Relaxed structures from a DFT study of C on N's site in GaAl7N8 (Cm)

They can include metastable forms and reference structures, such as a clean host or a free molecule. Learned potentials proposed many of the starting structures, and made any amorphous part.

A periodic cell (Al28CGa4N31, charge +5), relaxed in r2SCAN:
64
Lattice="-5.0094 -6.2314 -5.3961 5.0094 -6.2314 5.3961 -5.0098 -6.2314 5.3975" pbc="T T T"
Al -5.037 -7.821 -2.706
Al -2.525 -9.366 -1.866
N -4.394 -9.349 -1.872
Al -7.514 -9.371 -1.83
N -4.415 -6.262 -1.825
Al -2.512 -6.272 -1.834
Al -2.312 -3.127 -1.816
Ga -4.96 -9.337 -0.058
N -6.949 -9.362 -0.029
N -1.958 -9.373 -0.023
Al -5.017 -6.258 -0.011
N -1.959 -6.267 -0.01
N -1.918 -3.137 -0.01
Al -0.004 -3.149 0.001
N -4.462 -10.952 0.914
Al -7.019 -10.926 0.895
Al -2.557 -10.922 0.888
N -4.409 -7.768 0.898
Al -2.535 -7.802 0.898
Al -2.512 -4.687 0.904
N 0.611 -4.676 0.926
N 0.61 -1.603 0.917
N 0.659 -8.179 1.104
C 0.671 -9.39 1.774
N -6.907 -14.038 2.675
Al -5.026 -14.031 2.675
N -1.911 -14.045 2.686
N -6.874 -10.941 2.716
Al -4.955 -10.925 2.718
N -1.959 -10.929 2.687
Al -4.983 -7.816 2.668
N -1.94 -7.79 2.699
N -1.91 -4.689 2.685
Al -0.024 -4.652 2.701
Al -0.155 -11.033 2.838
Al -0.129 -7.603 2.795
N 0.674 -9.347 3.158
N -4.394 -6.234 3.546
N -4.414 -15.611 3.555
N -4.39 -12.511 3.563
Al -2.514 -12.526 3.596
N -4.434 -9.359 3.603
Al -2.547 -9.349 3.585
Al -2.516 -6.209 3.592
N 0.61 -6.187 3.606
Al 2.5 -6.223 3.552
Al -5.166 -15.515 5.186
Ga -5.136 -6.523 5.222
Ga -5.103 -12.286 5.278
N -1.922 -12.49 5.383
N -1.962 -9.367 5.365
N -1.899 -6.264 5.375
Al 0.027 -6.259 5.381
N 3.037 -6.238 5.39
Ga -0.094 -9.368 5.605
Al -2.33 -14.043 6.297
N 0.608 -10.962 6.277
Al -2.509 -10.945 6.29
Al -2.508 -7.792 6.293
N 0.616 -7.778 6.285
Al 2.498 -7.83 6.309
N -1.871 -14.019 8.097
N -1.9 -10.919 8.068
Al -0.023 -10.937 8.069

A periodic cell (Al28CGa4N31, charge +4, atomic moments summing to 0.6 μB), relaxed in r2SCAN:
64
Lattice="-5.0094 -6.2314 -5.3961 5.0094 -6.2314 5.3961 -5.0098 -6.2314 5.3975" pbc="T T T"
Al -5.038 -7.825 -2.706
N -4.395 -9.359 -1.874
Al -2.526 -9.368 -1.858
Al -7.508 -9.365 -1.831
N -4.416 -6.261 -1.831
Al -2.507 -6.268 -1.827
Al -2.355 -3.13 -1.815
Al -5.033 -12.452 -0.002
N -6.97 -12.427 0.02
Ga -4.97 -9.359 -0.045
N -1.95 -9.369 -0.02
N -6.921 -9.34 -0.049
Al -5.016 -6.262 -0.012
N -1.956 -6.268 -0.005
Al -0.007 -3.157 -0.006
N -1.916 -3.131 -0.005
N -4.413 -10.95 0.912
Al -2.537 -10.921 0.889
N -4.403 -7.771 0.897
Al -2.532 -7.803 0.906
Al -2.508 -4.684 0.9
N 0.614 -4.686 0.921
N 0.608 -1.61 0.915
Al -7.284 -10.832 0.951
N 0.701 -8.171 1.08
C 0.885 -9.492 1.731
N -6.91 -14.041 2.682
Al -5.027 -14.035 2.669
N -1.916 -14.039 2.678
N -6.855 -10.947 2.737
Al -4.965 -10.928 2.696
N -1.949 -10.924 2.69
Al -4.991 -7.82 2.664
N -1.934 -7.793 2.706
N -1.913 -4.686 2.682
Al -0.024 -4.67 2.698
Al -0.142 -11.002 2.844
Al -0.101 -7.684 2.764
N 0.714 -9.372 3.211
N -4.39 -6.236 3.537
N -4.416 -15.613 3.562
N -4.386 -12.515 3.558
Al -2.51 -12.518 3.595
N -4.432 -9.364 3.598
Al -2.547 -9.349 3.587
Al -2.508 -6.207 3.6
N 0.578 -6.22 3.603
Al 2.48 -6.233 3.553
Al -5.156 -15.488 5.212
Ga -5.129 -6.519 5.221
Ga -5.088 -12.324 5.289
N -1.915 -12.482 5.381
N -1.962 -9.354 5.37
N 3.044 -6.238 5.383
Ga -0.075 -9.365 5.538
Al -2.372 -14.041 6.296
N 0.609 -10.955 6.272
Al -2.504 -10.939 6.289
Al -2.51 -7.777 6.298
N 0.596 -7.768 6.272
Al 2.487 -7.822 6.298
N -1.868 -14.016 8.098
N -1.905 -10.923 8.074
Al -0.024 -10.934 8.065

A periodic cell (Al28CGa4N31, charge -1), relaxed in r2SCAN:
64
Lattice="-5.0094 -6.2314 -5.3961 5.0094 -6.2314 5.3961 -5.0098 -6.2314 5.3975" pbc="T T T"
Al -5.014 -7.773 -2.691
N -4.386 -9.343 -1.854
Al -2.491 -9.34 -1.82
N -4.378 -6.239 -1.793
Al -2.488 -6.226 -1.8
Al -2.457 -3.117 -1.797
Ga -0.014 -12.441 0.005
Al -0.001 -9.359 0.004
N -6.968 -9.344 -0.005
Ga -5.015 -9.339 -0.013
N -1.905 -9.336 -0.035
Al -5.006 -6.232 -0.009
N -1.961 -6.23 0.012
Ga -0.011 -6.238 0.007
N -1.903 -3.114 0.016
Al 0 -3.104 0.009
Al -7.482 -10.907 0.914
N -4.423 -10.936 0.887
Al -2.509 -10.9 0.898
N 0.656 -10.868 0.914
N -4.391 -7.756 0.923
Al -2.496 -7.805 0.912
N 0.608 -7.832 0.926
Al -2.506 -4.668 0.908
N 0.616 -4.638 0.918
N 0.606 -1.575 0.926
N -1.902 -14.053 2.708
N -6.907 -14.012 2.695
Al -5.012 -14.026 2.699
N -6.868 -10.908 2.707
Al -4.939 -10.905 2.703
C -1.92 -10.897 2.7
Al -0.009 -10.9 2.702
Al -5.01 -7.779 2.701
N -1.901 -7.76 2.709
Al -0.004 -7.805 2.705
N -1.899 -4.667 2.702
Al 0.001 -4.671 2.696
N -4.422 -15.586 3.594
Al -2.518 -15.585 3.593
N -4.41 -12.493 3.575
Al -2.495 -12.465 3.596
N -4.445 -9.316 3.616
Al -2.52 -9.34 3.595
N 0.668 -9.337 3.562
N -4.389 -6.221 3.556
Al -2.494 -6.221 3.597
N 0.588 -6.232 3.584
Al 2.492 -6.235 3.572
N -1.904 -12.485 5.421
N -1.963 -9.32 5.419
Ga -0.009 -9.343 5.379
N -1.902 -6.231 5.394
Al 0.002 -6.235 5.388
N 3.043 -6.239 5.358
Al -2.507 -14.026 6.305
Al -2.496 -10.907 6.281
N 0.608 -10.935 6.315
Al -2.51 -7.77 6.308
N 0.616 -7.754 6.318
Al 2.512 -7.778 6.307
N -1.896 -14.017 8.09
N -1.905 -10.907 8.085
Al -0.007 -10.905 8.092

A periodic cell (Al28CGa4N31, charge +1, atomic moments summing to 1.2 μB), relaxed in r2SCAN:
64
Lattice="-5.0094 -6.2314 -5.3961 5.0094 -6.2314 5.3961 -5.0098 -6.2314 5.3975" pbc="T T T"
Al -5.005 -7.791 -2.699
N -4.383 -9.343 -1.844
Al -2.487 -9.336 -1.824
N -4.423 -6.23 -1.797
Al -2.496 -6.229 -1.797
Al -2.472 -3.114 -1.793
N -6.965 -9.346 -0.008
Ga -5.012 -9.333 -0.013
N -1.893 -9.325 -0.033
Al -5.001 -6.229 0.016
N -1.965 -6.228 0.004
Ga -0.017 -6.227 0.016
N -1.908 -3.116 0.009
Al -0.008 -3.116 0.021
Al -2.504 -10.905 0.76
Al -7.489 -10.907 0.891
N -4.398 -10.932 0.911
N 0.63 -10.872 0.887
N -4.393 -7.761 0.921
Al -2.504 -7.798 0.9
N 0.611 -7.821 0.919
Al -2.509 -4.668 0.909
N 0.613 -4.642 0.922
N 0.61 -1.581 0.922
N -6.905 -14.001 2.705
Al -5.008 -14.021 2.691
N -1.897 -14.01 2.703
N -6.914 -10.907 2.698
Al -5.005 -10.901 2.695
C -1.943 -10.889 2.655
Al 0.139 -10.903 2.672
Al -5.009 -7.78 2.694
N -1.897 -7.807 2.704
Al 0.005 -7.787 2.696
N -1.893 -4.669 2.697
Al 0.006 -4.67 2.701
N -4.378 -6.231 3.547
N -4.412 -15.573 3.584
Al -2.516 -15.587 3.59
N -4.397 -12.458 3.565
N -4.436 -9.343 3.607
N 0.62 -9.342 3.562
Al -2.489 -6.221 3.596
N 0.592 -6.232 3.588
Al 2.495 -6.24 3.566
Al -2.528 -12.541 3.698
Al -2.557 -9.268 3.699
Al -4.998 -15.567 5.379
N -1.898 -12.473 5.443
N -1.954 -9.331 5.446
Ga -0.003 -9.345 5.408
N 3.059 -6.256 5.353
Ga -5.011 -6.239 5.376
N -1.899 -6.229 5.394
Al 0.007 -6.24 5.386
Al -2.505 -14.035 6.318
Al -2.505 -10.906 6.322
N 0.61 -10.933 6.317
Al -2.506 -7.763 6.32
N 0.616 -7.752 6.315
Al 2.504 -7.787 6.294
N -1.898 -14.028 8.099
N -1.897 -10.907 8.103
Al 0.002 -10.904 8.096

A periodic cell (Al28CGa4N31, charge +3), relaxed in r2SCAN:
64
Lattice="-5.0094 -6.2314 -5.3961 5.0094 -6.2314 5.3961 -5.0098 -6.2314 5.3975" pbc="T T T"
Al -4.993 -7.776 -2.692
N -4.4 -9.344 -1.883
Al -2.516 -9.328 -1.898
Al -2.441 -6.291 -1.755
N -4.336 -6.31 -1.69
Al -2.414 -3.057 -1.746
N -2.04 -9.287 -0.102
Ga -4.985 -9.232 -0.072
N -6.954 -9.337 -0.015
Al -0.168 -9.292 -0.018
N -1.909 -6.227 0.023
Ga 0.021 -6.231 0.04
N -1.851 -3.112 0.032
Al 0.033 -3.118 0.041
Al -4.991 -6.236 0.077
Al -2.704 -10.884 0.625
Al -6.825 -10.914 0.895
N -4.597 -10.935 0.902
N 0.602 -7.882 0.93
Al -2.518 -7.769 0.895
Al -2.479 -4.667 0.914
N 0.636 -4.645 0.933
N 0.611 -1.524 0.926
N -4.387 -7.749 0.963
N -0.271 -10.856 1.349
C -1.424 -10.861 2.123
N -6.877 -14.005 2.673
Al -4.992 -14.03 2.719
N -1.88 -14.016 2.691
N -6.933 -10.911 2.745
Al -4.994 -7.783 2.715
N -1.88 -7.812 2.684
Al 0.019 -7.805 2.71
N -1.909 -4.672 2.709
Al -0.018 -4.675 2.693
Al -4.977 -10.907 2.78
Al 0.418 -10.9 3.02
Al 2.467 -6.247 3.501
Al -2.533 -15.607 3.604
N -4.331 -12.453 3.572
N -4.367 -9.358 3.611
N -4.394 -6.218 3.616
Al -2.495 -6.215 3.605
N 0.581 -6.235 3.555
N -4.437 -15.598 3.657
Al -2.487 -12.608 3.692
N 0.715 -9.26 3.678
Al -2.506 -9.227 3.668
Al 0.043 -6.335 5.339
N 2.918 -6.272 5.308
N -1.887 -12.475 5.421
N -1.945 -9.35 5.408
N -1.868 -6.262 5.374
Ga 4.838 -6.306 5.353
Ga 0.005 -9.345 5.476
Al -2.513 -14.059 6.317
Al -2.496 -10.914 6.309
N 0.632 -10.937 6.346
Al -2.5 -7.754 6.304
Al 2.492 -7.814 6.298
N 0.624 -7.772 6.361
N -1.866 -14.026 8.079
N -1.895 -10.91 8.084
Al -0.005 -10.907 8.115

A periodic cell (Al28CGa4N31, charge +3, atomic moments summing to 1.1 μB), relaxed in r2SCAN:
64
Lattice="-5.0094 -6.2314 -5.3961 5.0094 -6.2314 5.3961 -5.0098 -6.2314 5.3975" pbc="T T T"
Al -5.004 -7.784 -2.691
N -4.397 -9.348 -1.875
Al -2.517 -9.345 -1.892
Al -2.434 -6.358 -1.734
N -4.326 -6.303 -1.721
N -2.062 -9.295 -0.073
Ga -4.981 -9.209 -0.072
N -6.947 -9.329 -0.011
Al -0.187 -9.282 0.034
N -1.895 -6.227 0.022
N -1.839 -3.114 0.029
Al -2.709 -10.893 0.638
Al -6.794 -10.915 0.858
N -4.616 -10.935 0.918
N 0.608 -7.868 0.935
Al -2.525 -7.749 0.913
Al -2.477 -4.668 0.917
N 0.638 -4.645 0.933
N 0.62 -1.542 0.933
N -4.394 -7.721 0.957
N -0.404 -10.851 1.444
C -1.494 -10.891 2.307
N -6.866 -14.032 2.67
Al -4.982 -14.049 2.724
N -1.891 -14.047 2.693
N -7.087 -10.911 2.711
Al -4.99 -7.762 2.719
N -1.893 -7.775 2.688
Al 0.008 -7.799 2.709
N -1.914 -4.67 2.715
Al -0.022 -4.676 2.694
Al -4.994 -10.907 2.789
Al 0.779 -10.903 2.885
Al 2.466 -6.234 3.503
Al -2.537 -15.604 3.61
N -4.347 -12.452 3.556
Al -2.455 -12.55 3.604
N -4.387 -9.357 3.595
Al -2.485 -9.261 3.598
N 0.722 -9.266 3.649
Al -2.5 -6.212 3.61
N 0.583 -6.233 3.563
N -4.448 -15.607 3.699
Al 2.6 -9.224 3.669
N -4.405 -6.207 3.652
Al 0.044 -6.357 5.34
N 2.903 -6.272 5.327
Ga -4.969 -12.461 5.431
N -1.892 -12.461 5.375
Al 0.012 -12.44 5.437
Al -4.961 -9.351 5.434
N -1.949 -9.357 5.368
Ga 0.001 -9.37 5.44
N -1.863 -6.272 5.377
Ga 4.828 -6.317 5.404
Al -2.507 -14.032 6.296
Al -2.492 -10.912 6.29
Al -2.492 -7.778 6.292
Al 2.486 -7.832 6.311
N 0.635 -10.936 6.351
N 0.62 -7.797 6.356
N -1.86 -14.002 8.068
N -1.895 -10.91 8.075
Al -0.005 -10.905 8.126

A periodic cell (Al28CGa4N31, atomic moments summing to 0.6 μB), relaxed in r2SCAN:
64
Lattice="-5.0094 -6.2314 -5.3961 5.0094 -6.2314 5.3961 -5.0098 -6.2314 5.3975" pbc="T T T"
Al -5.005 -7.798 -2.695
Al -7.521 -9.358 -1.804
N -4.378 -9.352 -1.848
Al -2.483 -9.336 -1.825
N -4.396 -6.254 -1.788
Al -2.491 -6.232 -1.798
Al -2.48 -3.124 -1.797
N -6.91 -12.455 -0.001
N -6.968 -9.349 -0.002
Ga -5.011 -9.339 -0.011
N -1.894 -9.32 -0.041
Al -4.998 -6.236 0.012
N -1.954 -6.225 0.003
Ga 0 -6.228 0.004
N -1.915 -3.111 0.008
Al -0.01 -3.106 0.013
Al -2.492 -10.88 0.835
Al -7.491 -10.909 0.907
N -4.402 -10.935 0.905
N 0.63 -10.874 0.909
N -4.389 -7.762 0.928
Al -2.495 -7.795 0.908
N 0.61 -7.826 0.921
Al -2.503 -4.665 0.908
N 0.615 -4.636 0.918
N 0.61 -1.579 0.925
N -6.895 -14.002 2.698
Al -4.995 -14.019 2.693
N -1.893 -14.048 2.705
N -6.892 -10.911 2.704
Al -4.971 -10.894 2.702
C -1.965 -10.877 2.699
Al 0.038 -10.95 2.688
Al -5.021 -7.777 2.701
N -1.903 -7.762 2.706
Al -0.01 -7.799 2.698
N -1.894 -4.666 2.699
Al 0.005 -4.676 2.698
N 0.612 -9.367 3.549
N -4.387 -6.223 3.55
N -4.413 -15.577 3.59
N -4.371 -12.463 3.561
Al -2.456 -12.506 3.645
N -4.46 -9.319 3.615
Al -2.555 -9.291 3.623
Al -2.492 -6.214 3.595
N 0.589 -6.239 3.587
Al 2.491 -6.234 3.571
Al -5.003 -15.577 5.39
N -1.893 -12.484 5.441
N -1.967 -9.32 5.422
Ga -0.016 -9.348 5.393
Al 0.006 -6.236 5.388
N 3.047 -6.237 5.36
Ga 4.998 -6.228 5.384
Al -2.506 -14.032 6.315
Al -2.499 -10.903 6.295
N 0.613 -10.935 6.316
Al -2.504 -7.765 6.311
N 0.617 -7.755 6.311
Al 2.51 -7.779 6.303
N -1.911 -14.027 8.101
N -1.9 -10.906 8.091
Al -0.003 -10.901 8.093

A periodic cell (Al28CGa4N31, charge +2, atomic moments summing to 0.6 μB), relaxed in r2SCAN:
64
Lattice="-5.0094 -6.2314 -5.3961 5.0094 -6.2314 5.3961 -5.0098 -6.2314 5.3975" pbc="T T T"
Al -4.996 -7.787 -2.697
N -4.395 -9.348 -1.881
Al -2.511 -9.332 -1.888
Al -2.444 -6.285 -1.768
Al -2.42 -3.065 -1.762
N -4.336 -6.306 -1.702
N -2.061 -9.281 -0.087
Ga -4.968 -9.228 -0.066
Ga -0.177 -12.493 0.035
N -6.942 -9.337 -0.011
Al -0.183 -9.321 0.05
N -1.903 -6.223 0.011
N -1.848 -3.118 0.017
Al -4.994 -6.231 0.07
Al -2.669 -10.89 0.682
Al -6.799 -10.916 0.891
N -4.597 -10.934 0.899
N 0.607 -7.868 0.929
Al -2.518 -7.753 0.9
Al -2.473 -4.668 0.912
N 0.636 -4.643 0.927
N 0.616 -1.539 0.926
N -4.39 -7.735 0.973
N -0.329 -10.864 1.317
C -1.554 -10.893 2.289
N -6.875 -14.01 2.67
Al -4.984 -14.033 2.736
N -1.882 -14.043 2.689
N -6.922 -10.911 2.737
Al -4.99 -7.776 2.736
N -1.884 -7.778 2.684
Al 0.013 -7.798 2.703
N -1.913 -4.67 2.713
Al -0.019 -4.676 2.689
Al -4.966 -10.907 2.779
Al 0.354 -10.905 2.98
Al 2.472 -6.246 3.507
Al -2.536 -15.599 3.612
N -4.313 -12.451 3.561
Al -2.422 -12.522 3.593
N -4.355 -9.358 3.601
Al -2.457 -9.289 3.583
Al -2.501 -6.217 3.612
N 0.585 -6.234 3.553
N -4.447 -15.603 3.693
N 0.708 -9.272 3.662
N -4.407 -6.21 3.653
Al 0.062 -6.337 5.342
N 2.897 -6.282 5.313
Ga -4.971 -12.465 5.418
N -1.886 -12.465 5.387
N -1.945 -9.354 5.376
Al -4.964 -9.344 5.422
N -1.856 -6.265 5.376
Ga 0.002 -9.351 5.468
Al -2.509 -14.042 6.295
Al -2.493 -10.913 6.291
Al -2.497 -7.767 6.288
Al 2.495 -7.827 6.299
N 0.635 -10.938 6.355
N 0.624 -7.785 6.367
N -1.867 -14.024 8.071
N -1.895 -10.909 8.076
Al -0.003 -10.906 8.132

A periodic cell (Al28CGa4N31, charge +5), relaxed in r2SCAN:
64
Lattice="-5.0094 -6.2314 -5.3961 5.0094 -6.2314 5.3961 -5.0098 -6.2314 5.3975" pbc="T T T"
Al -4.842 -7.737 -2.703
N -4.422 -9.301 -1.824
Al -2.509 -9.32 -1.788
N -4.382 -6.215 -1.761
Al -2.464 -3.085 -1.774
Al -2.46 -6.248 -1.736
Al -7.637 -9.601 -1.642
N -6.935 -12.455 0.003
Al -5.045 -12.462 0.015
N -6.972 -9.297 0.017
Ga -5.042 -9.274 -0.001
N -1.909 -9.31 0.028
Al -0.006 -9.306 0.042
Al -4.991 -6.21 0.032
N -1.959 -6.234 0.043
N -1.891 -3.174 0.007
Ga -0.04 -6.213 0.079
Al 0 -3.135 0.051
N -1.946 -12.487 0.272
Al -2.68 -10.744 0.784
Al -7.447 -10.892 0.906
N -4.479 -10.903 0.941
N 0.653 -10.848 0.897
Al -2.529 -7.761 0.929
N -4.41 -7.739 0.944
Al -2.526 -4.701 0.92
N 0.647 -1.59 0.913
N 0.611 -7.801 0.955
N 0.613 -4.637 0.96
C -1.862 -12.364 1.651
N -1.818 -13.51 2.404
N -6.919 -14.008 2.735
Al -5.045 -14.015 2.718
N -6.978 -10.897 2.725
Al -5.06 -10.885 2.73
Al 0.516 -10.889 2.71
Al -5.03 -7.756 2.698
N -1.89 -7.78 2.714
Al 0.015 -7.774 2.727
N -1.891 -4.654 2.707
Al 0.013 -4.645 2.728
Al 2.461 -6.208 3.534
N -4.424 -15.549 3.615
N -4.437 -12.439 3.589
N -4.441 -9.338 3.612
N 0.629 -9.316 3.593
N -4.388 -6.21 3.559
Al -2.477 -6.21 3.59
N 0.603 -6.209 3.649
Al -2.654 -12.567 3.817
Al -2.657 -9.011 3.801
N -1.895 -12.44 5.439
N -1.964 -9.354 5.432
Ga -0.038 -9.383 5.4
Ga -4.779 -6.23 5.394
Al 2.353 -8 6.2
N 0.6 -10.92 6.342
N 0.555 -7.77 6.329
Al -2.524 -14.001 6.362
Al -2.526 -10.894 6.354
Al -2.467 -7.769 6.352
Al -0.026 -10.889 8.101
N -1.901 -13.99 8.153
N -1.912 -10.89 8.157

A periodic cell (Al28CGa4N31, charge +4, atomic moments summing to 0.6 μB), relaxed in r2SCAN:
64
Lattice="-5.0094 -6.2314 -5.3961 5.0094 -6.2314 5.3961 -5.0098 -6.2314 5.3975" pbc="T T T"
Al -4.872 -7.764 -2.694
N -4.398 -9.325 -1.817
Al -2.499 -9.321 -1.779
N -4.371 -6.239 -1.754
Al -2.47 -6.221 -1.758
Al -7.593 -9.476 -1.703
Al -5.045 -12.461 0.015
N -6.929 -12.445 0.004
N -6.965 -9.289 0.005
Ga -5.035 -9.286 0
N -1.904 -9.322 0.047
Al 0.01 -9.311 0.026
Al -4.99 -6.213 0.028
N -1.964 -6.225 0.035
N -1.92 -3.141 -0.005
Al -0.017 -3.12 0.045
Ga -0.042 -6.21 0.065
N -1.869 -12.462 0.344
Al -2.654 -10.801 0.778
Al -7.464 -10.88 0.91
N -4.455 -10.91 0.938
N 0.667 -10.843 0.877
Al -2.531 -7.758 0.93
N 0.61 -7.797 0.945
N -4.415 -7.743 0.947
Al -2.526 -4.682 0.915
N 0.648 -1.59 0.916
N 0.606 -4.63 0.952
C -1.665 -12.347 1.831
N -1.807 -13.666 2.511
N -6.916 -14.006 2.739
Al -5.041 -14.009 2.708
Al 0.254 -10.983 2.65
N -6.927 -10.897 2.711
Al -5.044 -10.883 2.725
Al -5.038 -7.76 2.703
N -1.898 -7.754 2.716
Al 0.003 -7.79 2.715
Al 0.012 -4.65 2.725
N -1.891 -4.623 2.704
N 0.562 -9.385 3.543
Al 2.459 -6.215 3.531
N -4.417 -15.54 3.604
N -4.434 -12.44 3.585
Al 2.492 -9.36 3.597
N -4.433 -9.334 3.614
N -4.392 -6.215 3.555
Al -2.49 -6.174 3.598
N 0.602 -6.224 3.642
Al -2.642 -12.557 3.784
Al -2.654 -8.991 3.807
N -1.9 -12.428 5.432
Ga -0.03 -9.382 5.389
N -1.961 -9.341 5.438
Ga -4.849 -6.226 5.393
Al 2.384 -7.929 6.231
Al -2.522 -13.997 6.349
Al -2.527 -10.884 6.35
N 0.599 -10.92 6.34
N 0.565 -7.766 6.316
Al -2.477 -7.754 6.355
Al -0.009 -10.886 8.105
N -1.92 -14.005 8.155
N -1.904 -10.895 8.158

A periodic cell (Al56CGa8N63, charge -1), relaxed in r2SCAN:
128
Lattice="-10.0192 -6.2314 0.0014 10.0192 -6.2314 -0.0014 -0.0004 -6.2314 10.7936" pbc="T T T"
N -1.901 -9.348 0.002
Al 0.006 -9.346 -0.001
Al -5.002 -6.231 0.005
N -1.901 -3.115 0.002
Al 0.006 -3.116 -0.001
Al -2.504 -10.901 0.906
N 0.612 -10.871 0.915
Al 2.509 -10.905 0.899
Al -7.51 -7.789 0.9
N -4.388 -7.758 0.922
Al -2.498 -7.792 0.908
N 0.619 -7.822 0.921
Al 2.515 -7.786 0.905
N 5.622 -7.756 0.92
Al 7.515 -7.794 0.905
N -4.388 -4.705 0.921
Al -2.498 -4.671 0.908
Al 2.515 -4.677 0.905
N 5.622 -4.706 0.919
N 0.619 -4.64 0.922
N 0.612 -1.591 0.915
Al -5.003 -10.903 2.704
N -1.902 -10.897 2.696
Al 0 -10.903 2.696
N 3.113 -10.9 2.666
N -6.906 -7.796 2.667
Al -5.011 -7.774 2.707
N -1.884 -7.797 2.699
Al 0.013 -7.793 2.702
N 3.116 -7.788 2.7
Al 5.016 -7.791 2.702
N 8.117 -7.798 2.695
Al -5.011 -4.689 2.706
N -1.884 -4.667 2.699
Al 0.013 -4.669 2.702
N 3.117 -4.676 2.7
Al 0 -1.56 2.696
N -4.35 -6.232 3.546
Al -2.472 -12.463 3.603
N 0.565 -12.463 3.563
Al 2.492 -12.463 3.584
Al 2.535 -9.363 3.603
N 5.601 -9.351 3.596
Al 7.504 -9.351 3.591
Al -7.484 -9.333 3.604
N -4.418 -9.343 3.597
Al -2.516 -9.344 3.593
N 0.632 -9.349 3.558
Al -2.479 -6.232 3.596
N 0.602 -6.231 3.596
Al 2.506 -6.232 3.591
N 5.643 -6.232 3.558
N 0.633 -3.114 3.558
Ga -5.003 -12.463 5.398
N -1.876 -12.463 5.397
Al 0.067 -12.463 5.396
C 3.037 -12.463 5.391
Ga 4.95 -12.462 5.393
N -6.908 -9.379 5.406
Al 5.015 -9.357 5.404
Al -5.004 -9.337 5.406
N -1.953 -9.345 5.388
Ga -0.002 -9.344 5.394
N 3.111 -9.316 5.405
N 8.066 -9.35 5.387
N -1.887 -6.232 5.398
Al 0.012 -6.231 5.397
N 3.06 -6.232 5.391
Ga -0.002 -3.119 5.394
Al -2.485 -14.014 6.298
N 0.589 -14.016 6.335
Al 2.504 -14.028 6.305
Al -7.505 -10.908 6.303
N -4.383 -10.874 6.319
Al -2.485 -10.912 6.298
N 0.589 -10.909 6.335
Al 2.503 -10.898 6.305
N 5.654 -10.863 6.326
Al 7.521 -10.909 6.299
N -4.365 -7.831 6.327
Al -2.498 -7.785 6.301
N 0.62 -7.751 6.32
Al 2.514 -7.787 6.302
N 5.636 -7.82 6.318
N 0.62 -4.711 6.32
Al -4.999 -14.024 8.095
N -1.9 -14.018 8.102
Al 0 -14.024 8.1
N 3.112 -14.047 8.121
Al -10.012 -10.908 8.098
N -6.902 -10.906 8.1
Al -4.999 -10.902 8.095
N -1.9 -10.909 8.103
Al 0.001 -10.902 8.1
N 3.111 -10.88 8.121
Al 5.007 -10.902 8.084
N 8.13 -10.91 8.099
Al -5.012 -7.792 8.085
N -1.889 -7.785 8.1
Al 0.007 -7.786 8.096
N 3.117 -7.789 8.098
Al -2.488 -15.58 8.992
N 0.593 -15.584 8.998
Al 2.5 -15.582 8.994
Al -7.49 -12.463 8.993
N -4.415 -12.463 8.997
Al -2.512 -12.463 8.991
N 0.626 -12.463 8.954
Al 2.53 -12.463 8.976
N 5.603 -12.463 8.989
Al 7.505 -12.463 8.985
N -4.38 -9.347 8.959
Al -2.488 -9.346 8.992
N 0.593 -9.341 8.998
Al 2.5 -9.344 8.994
N 5.639 -9.348 8.957
N 0.632 -6.232 8.956
N 3.054 -15.578 10.79
N -6.911 -12.463 10.791
N -1.952 -12.463 10.792
Ga 0.004 -12.462 10.789
N 3.108 -12.463 10.792
Al 5.012 -12.463 10.787
N 8.061 -12.463 10.79
Ga -5.013 -9.35 10.791
N 3.054 -9.348 10.791
Ga 5.006 -9.343 10.79
Ga -0.003 -6.231 10.79
